Relaxed point defects in Ba2Lu2O5 (Ima2)

Each is one defect in a periodic cell, named by the atoms that it adds and removes. Nearby atoms may have rearranged, and its site needn't be the most stable one. Unless it was free, the lattice is the bulk crystal's, which may come from another functional.

One Ba vacancy (Ba19Lu20O50), relaxed in r2SCAN:
89
Lattice="-8.2748 3.1561 9.1983 0 6.3122 18.3965 16.5497 6.3122 -12.2643" pbc="T T T"
O 14.312 5.949 -9.319
O 16.346 7.867 -7.675
O 12.397 7.239 -6.991
Ba 10.085 6.154 -6.133
O 8.112 4.681 -4.621
O 12.525 8.542 -3.967
O 10.546 5.856 -3.273
Lu 8.34 6.336 -3.11
O 8.128 4.734 -1.583
O 8.401 7.768 -1.471
O 4.197 5.477 -0.822
O 2.237 3.075 -0.26
Lu 8.363 9.476 -0.079
O 14.299 9.869 -0.144
Ba 6.514 6.501 -0.011
Lu 4.163 3.634 0.177
Lu 12.41 9.04 0.211
O 10.53 9.913 0.198
O 8.446 7.928 1.525
O -0.195 1.672 1.578
O 4.162 4.041 2.236
O 2.268 6.682 2.897
O 6.008 6.727 2.909
Lu 8.264 6.324 3.035
Ba 6.47 9.364 3.036
Ba 10.073 9.618 3.02
Ba 1.801 3.01 3.055
Lu 4.148 5.863 3.259
O 0.196 4.747 4.56
O 8.434 7.87 4.578
O 8.09 11.078 4.57
O 4.142 5.39 5.3
O -2.269 3.566 5.957
O 5.98 9.111 6.019
O 10.527 9.855 6.008
Lu -0.009 3.156 6.088
Ba -1.778 6.183 6.127
Ba 1.799 6.435 6.129
Ba 6.471 6.477 6.145
Lu 8.244 9.476 6.085
Ba 10.069 12.469 6.119
Ba 14.978 12.496 6.113
Lu -4.173 2.759 6.32
Lu 4.084 9.97 6.327
O 0.181 4.705 7.634
O 8.092 11.03 7.629
O 4.11 10.366 8.399
O -2.244 5.922 8.978
O 2.272 6.676 9.022
O 10.543 12.202 9.014
Ba -1.823 3.3 9.187
Lu -0.003 6.306 9.155
Ba 1.797 9.308 9.217
Ba 6.47 9.291 9.173
Ba 10.055 9.552 9.167
Lu 8.288 12.617 9.153
Lu 12.415 13.058 9.374
O 0.185 4.756 10.698
O -0.177 7.871 10.697
O 8.111 11.066 10.7
O 8.487 14.183 10.681
O 4.175 11.715 11.448
O 2.257 9.101 12.077
O 6.018 9.071 12.128
Lu 8.272 9.46 12.214
Ba -1.771 6.163 12.312
Ba 1.803 6.471 12.262
Ba 6.511 12.779 12.268
Lu 4.142 9.905 12.474
O 8.393 14.135 13.672
O -0.197 7.916 13.75
O 4.145 10.379 14.517
O 2.266 6.757 14.966
O -2.241 5.907 15.109
O -6.012 5.934 15.216
O 6.04 13.017 15.158
Lu 0.09 6.32 15.321
Ba 1.796 9.338 15.377
Lu -4.105 6.727 15.538
Lu 4.159 12.216 15.527
O -0.253 7.945 16.747
O 0.108 11.099 16.835
O -4.078 7.155 17.585
O -2.274 9.862 18.24
Lu 0.064 9.411 18.353
Lu -4.122 8.993 18.581
O 0.152 11.029 19.892
O -4.142 8.574 20.627
Ba -1.792 9.591 21.458
